Relaxed structures: P63/mmc Be(0001) on Fm-3m Al(111)

25 cells of Be(0001) on 16 of Al(111), with [1-210] along [10-1]; the film is strained by −0.5% and −0.5% in the plane and +0.1% along its normal. The learned potential PET-MAD placed the film on the substrate, for up to three pairs of terminations. DFT then relaxed up to 6 Å on each side of the interface, with the rest of the substrate held and the rest of the film rigid, and the same atoms of each slab alone.

The interface (Al96Be150), relaxed in r2SCAN+rVV10:
246
Lattice="11.2508 0 0 -5.6254 9.7434 0 0 0 35.84" pbc="T T F"
Al 1.405 0.803 6.614
Al 4.217 0.803 6.614
Al 7.03 0.803 6.614
Al 9.843 0.803 6.614
Al -0.002 3.239 6.614
Al 2.811 3.239 6.614
Al 5.624 3.239 6.614
Al 8.436 3.239 6.614
Al -1.408 5.675 6.614
Al 1.405 5.675 6.614
Al 4.217 5.675 6.614
Al 7.03 5.675 6.614
Al -2.814 8.111 6.614
Al -0.002 8.111 6.614
Al 2.811 8.111 6.614
Al 5.624 8.111 6.614
Al 0.002 1.62 8.933
Al 2.814 1.62 8.933
Al 5.627 1.62 8.933
Al 8.44 1.62 8.933
Al -1.405 4.056 8.933
Al 1.408 4.056 8.933
Al 4.221 4.056 8.933
Al 7.033 4.056 8.933
Al -2.811 6.492 8.933
Al 0.002 6.492 8.933
Al 2.814 6.492 8.933
Al 5.627 6.492 8.933
Al -4.217 8.927 8.933
Al -1.405 8.927 8.933
Al 1.408 8.927 8.933
Al 4.221 8.927 8.933
Al 0 0 11.229
Al 2.813 0 11.229
Al 5.625 0 11.229
Al 8.438 0 11.229
Al -1.406 2.436 11.229
Al 1.406 2.436 11.229
Al 4.219 2.436 11.229
Al 7.032 2.436 11.229
Al -2.813 4.872 11.229
Al 0 4.872 11.229
Al 2.813 4.872 11.229
Al 5.625 4.872 11.229
Al -4.219 7.308 11.229
Al -1.406 7.308 11.229
Al 1.406 7.308 11.229
Al 4.219 7.308 11.229
Al 1.406 0.812 13.526
Al 4.219 0.812 13.526
Al 7.032 0.812 13.526
Al 9.844 0.812 13.526
Al 0 3.248 13.526
Al 2.813 3.248 13.526
Al 5.625 3.248 13.526
Al 8.438 3.248 13.526
Al -1.406 5.684 13.526
Al 1.406 5.684 13.526
Al 4.219 5.684 13.526
Al 7.032 5.684 13.526
Al -2.813 8.12 13.526
Al 0 8.12 13.526
Al 2.813 8.12 13.526
Al 5.625 8.12 13.526
Al 2.798 1.635 15.837
Al 5.611 1.643 15.795
Al 8.428 1.639 15.839
Al 4.208 4.072 15.82
Al 7.016 4.075 15.826
Al -2.835 6.5 15.818
Al -0.016 6.497 15.814
Al 2.807 6.499 15.811
Al 5.614 6.502 15.809
Al -4.236 8.936 15.828
Al -1.427 8.939 15.786
Al 1.396 8.94 15.784
Al 4.214 8.937 15.827
Al -0.01 1.633 15.901
Al -1.422 4.067 15.883
Al 1.396 4.064 15.877
Al -0.017 9.741 18.038
Al 4.249 2.424 18.097
Al 6.967 2.421 18.099
Al 2.849 4.918 18.123
Al 5.608 4.888 18.09
Al 8.379 4.923 18.132
Al 4.203 7.302 18.091
Al 7.023 7.308 18.097
Al -1.411 7.363 18.071
Al 1.39 7.357 18.07
Al -2.773 9.72 18.088
Al 2.746 9.711 18.087
Al 1.467 2.424 18.193
Al 9.766 2.42 18.196
Al -0.004 4.965 18.159
Al 5.618 9.679 18.152
Be 4.419 0.599 20.182
Be 6.782 0.604 20.184
Be -2.325 8.343 20.23
Be -0.029 8.309 20.158
Be 2.272 8.349 20.227
Be 2.146 0.614 20.327
Be 9.052 0.62 20.326
Be 3.269 2.53 20.331
Be 5.605 2.542 20.263
Be 7.931 2.535 20.339
Be 4.448 4.446 20.289
Be 6.764 4.447 20.299
Be -1.151 6.308 20.282
Be 1.09 6.309 20.275
Be -3.392 6.368 20.297
Be 3.346 6.37 20.282
Be 5.609 6.403 20.261
Be -4.55 8.392 20.311
Be 4.505 8.396 20.303
Be -0.028 0.619 20.439
Be -2.23 4.41 20.405
Be 2.173 4.409 20.387
Be -1.114 2.518 20.51
Be 1.055 2.517 20.505
Be -0.031 4.391 20.46
Be 6.713 1.849 22.098
Be 4.48 1.851 22.097
Be 3.358 3.808 22.129
Be 5.596 3.805 22.101
Be 7.835 3.807 22.131
Be -2.282 5.767 22.125
Be -0.027 5.777 22.139
Be 2.227 5.768 22.12
Be 4.474 5.757 22.095
Be 6.719 5.756 22.098
Be -3.4 7.704 22.102
Be -1.15 7.712 22.079
Be 1.095 7.712 22.077
Be 3.343 7.702 22.096
Be 5.596 7.697 22.102
Be -4.52 9.639 22.145
Be -2.267 9.647 22.093
Be -0.028 9.65 22.053
Be 2.21 9.645 22.091
Be 4.462 9.638 22.143
Be -0.028 1.846 22.211
Be 2.241 1.848 22.165
Be 8.952 1.846 22.165
Be -1.162 3.818 22.194
Be 1.108 3.819 22.193
Be -0.028 0.544 23.935
Be 2.229 0.55 23.918
Be 8.97 0.547 23.916
Be 4.48 0.554 23.896
Be 6.723 0.552 23.895
Be -1.157 2.504 23.944
Be 1.104 2.506 23.944
Be 3.359 2.507 23.918
Be 5.601 2.506 23.906
Be 7.842 2.505 23.919
Be -2.284 4.46 23.93
Be -0.025 4.463 23.937
Be 2.235 4.463 23.927
Be 4.481 4.459 23.91
Be 6.721 4.457 23.911
Be -3.405 6.403 23.911
Be -1.152 6.409 23.91
Be 1.105 6.41 23.908
Be 3.356 6.404 23.907
Be 5.601 6.4 23.904
Be -4.527 8.342 23.914
Be -2.273 8.349 23.902
Be 2.225 8.348 23.899
Be 4.474 8.341 23.911
Be -0.023 8.353 23.891
Be -0.027 1.857 25.714
Be 2.223 1.857 25.714
Be 4.473 1.857 25.714
Be 6.723 1.857 25.714
Be 8.973 1.857 25.714
Be -1.153 3.805 25.714
Be 1.098 3.805 25.714
Be 3.348 3.805 25.714
Be 5.598 3.805 25.714
Be 7.848 3.805 25.714
Be -2.278 5.754 25.714
Be -0.027 5.754 25.714
Be 2.223 5.754 25.714
Be 4.473 5.754 25.714
Be 6.723 5.754 25.714
Be -3.403 7.703 25.714
Be -1.153 7.703 25.714
Be 1.098 7.703 25.714
Be 3.348 7.703 25.714
Be 5.598 7.703 25.714
Be -4.528 9.652 25.714
Be -2.278 9.652 25.714
Be -0.027 9.652 25.714
Be 2.223 9.652 25.714
Be 4.473 9.652 25.714
Be -0.03 0.556 27.5
Be 2.22 0.556 27.5
Be 4.47 0.556 27.5
Be 6.721 0.556 27.5
Be 8.971 0.556 27.5
Be -1.155 2.505 27.5
Be 1.095 2.505 27.5
Be 3.345 2.505 27.5
Be 5.595 2.505 27.5
Be 7.846 2.505 27.5
Be -2.28 4.453 27.5
Be -0.03 4.453 27.5
Be 2.22 4.453 27.5
Be 4.47 4.453 27.5
Be 6.721 4.453 27.5
Be -3.405 6.402 27.5
Be -1.155 6.402 27.5
Be 1.095 6.402 27.5
Be 3.345 6.402 27.5
Be 5.595 6.402 27.5
Be -4.53 8.351 27.5
Be -2.28 8.351 27.5
Be -0.03 8.351 27.5
Be 2.22 8.351 27.5
Be 4.47 8.351 27.5
Be -0.028 1.853 29.332
Be 2.222 1.853 29.332
Be 4.472 1.853 29.332
Be 6.722 1.853 29.332
Be 8.972 1.853 29.332
Be -1.153 3.802 29.332
Be 1.097 3.802 29.332
Be 3.347 3.802 29.332
Be 5.597 3.802 29.332
Be 7.847 3.802 29.332
Be -2.279 5.75 29.332
Be -0.028 5.75 29.332
Be 2.222 5.75 29.332
Be 4.472 5.75 29.332
Be 6.722 5.75 29.332
Be -3.404 7.699 29.332
Be -1.153 7.699 29.332
Be 1.097 7.699 29.332
Be 3.347 7.699 29.332
Be 5.597 7.699 29.332
Be -4.529 9.648 29.332
Be -2.279 9.648 29.332
Be -0.028 9.648 29.332
Be 2.222 9.648 29.332
Be 4.472 9.648 29.332

The strained slab of P63/mmc Be(0001) alone (Be150), relaxed in r2SCAN+rVV10:
150
Lattice="11.2508 0 0 -5.6254 9.7434 0 0 0 22.4" pbc="T T F"
Be -0.027 0.556 6.629
Be 2.223 0.556 6.629
Be 4.473 0.556 6.629
Be 6.723 0.556 6.629
Be 8.973 0.556 6.629
Be -1.152 2.505 6.629
Be 1.098 2.505 6.629
Be 3.348 2.504 6.629
Be 5.598 2.504 6.629
Be 7.848 2.504 6.629
Be -2.277 4.453 6.629
Be -0.027 4.453 6.629
Be 2.223 4.453 6.629
Be 4.473 4.453 6.629
Be 6.723 4.453 6.629
Be -3.403 6.402 6.629
Be -1.152 6.402 6.629
Be 1.098 6.402 6.629
Be 3.348 6.402 6.629
Be 5.598 6.402 6.629
Be -4.528 8.351 6.629
Be -2.277 8.351 6.629
Be -0.027 8.351 6.629
Be 2.223 8.351 6.629
Be 4.473 8.351 6.629
Be -0.032 1.856 8.473
Be 2.218 1.856 8.473
Be 4.469 1.856 8.473
Be 6.719 1.856 8.473
Be 8.969 1.856 8.473
Be -1.157 3.805 8.473
Be 1.093 3.805 8.472
Be 3.344 3.805 8.473
Be 5.594 3.805 8.473
Be 7.844 3.805 8.473
Be -2.282 5.753 8.472
Be -0.032 5.753 8.473
Be 2.218 5.753 8.473
Be 4.469 5.753 8.473
Be 6.719 5.753 8.472
Be -3.407 7.702 8.472
Be -1.157 7.702 8.473
Be 1.093 7.702 8.473
Be 3.344 7.702 8.473
Be 5.594 7.702 8.472
Be -4.532 9.651 8.472
Be -2.282 9.651 8.472
Be -0.032 9.651 8.472
Be 2.218 9.651 8.473
Be 4.469 9.651 8.472
Be -0.017 0.547 10.28
Be 2.233 0.547 10.28
Be 4.483 0.547 10.28
Be 6.733 0.547 10.28
Be 8.984 0.547 10.28
Be -1.142 2.495 10.28
Be 1.108 2.495 10.28
Be 3.358 2.495 10.28
Be 5.608 2.495 10.28
Be 7.858 2.495 10.28
Be -2.267 4.444 10.28
Be -0.017 4.444 10.28
Be 2.233 4.444 10.28
Be 4.483 4.444 10.28
Be 6.733 4.444 10.28
Be -3.392 6.393 10.28
Be -1.142 6.393 10.28
Be 1.108 6.393 10.28
Be 3.358 6.393 10.28
Be 5.608 6.393 10.28
Be -4.517 8.341 10.28
Be -2.267 8.341 10.28
Be -0.017 8.341 10.28
Be 2.233 8.341 10.28
Be 4.483 8.341 10.28
Be -0.03 1.852 12.089
Be 2.22 1.852 12.089
Be 4.47 1.852 12.089
Be 6.72 1.852 12.089
Be 8.97 1.852 12.089
Be -1.155 3.801 12.089
Be 1.095 3.801 12.089
Be 3.345 3.801 12.089
Be 5.595 3.801 12.089
Be 7.845 3.801 12.089
Be -2.28 5.749 12.089
Be -0.03 5.749 12.089
Be 2.22 5.749 12.089
Be 4.47 5.749 12.089
Be 6.72 5.749 12.089
Be -3.406 7.698 12.089
Be -1.155 7.698 12.089
Be 1.095 7.698 12.089
Be 3.345 7.698 12.089
Be 5.595 7.698 12.089
Be -4.531 9.647 12.089
Be -2.28 9.647 12.089
Be -0.03 9.647 12.089
Be 2.22 9.647 12.089
Be 4.47 9.647 12.089
Be -0.033 0.551 13.875
Be 2.217 0.551 13.875
Be 4.468 0.551 13.875
Be 6.718 0.551 13.875
Be 8.968 0.551 13.875
Be -1.158 2.5 13.875
Be 1.092 2.5 13.875
Be 3.342 2.5 13.875
Be 5.593 2.5 13.875
Be 7.843 2.5 13.875
Be -2.283 4.448 13.875
Be -0.033 4.448 13.875
Be 2.217 4.448 13.875
Be 4.468 4.448 13.875
Be 6.718 4.448 13.875
Be -3.408 6.397 13.875
Be -1.158 6.397 13.875
Be 1.092 6.397 13.875
Be 3.342 6.397 13.875
Be 5.593 6.397 13.875
Be -4.533 8.346 13.875
Be -2.283 8.346 13.875
Be -0.033 8.346 13.875
Be 2.217 8.346 13.875
Be 4.468 8.346 13.875
Be -0.031 1.848 15.707
Be 2.219 1.848 15.707
Be 4.469 1.848 15.707
Be 6.719 1.848 15.707
Be 8.969 1.848 15.707
Be -1.156 3.797 15.707
Be 1.094 3.797 15.707
Be 3.344 3.797 15.707
Be 5.594 3.797 15.707
Be 7.844 3.797 15.707
Be -2.281 5.745 15.707
Be -0.031 5.745 15.707
Be 2.219 5.745 15.707
Be 4.469 5.745 15.707
Be 6.719 5.745 15.707
Be -3.406 7.694 15.707
Be -1.156 7.694 15.707
Be 1.094 7.694 15.707
Be 3.344 7.694 15.707
Be 5.594 7.694 15.707
Be -4.532 9.643 15.707
Be -2.281 9.643 15.707
Be -0.031 9.643 15.707
Be 2.219 9.643 15.707
Be 4.469 9.643 15.707
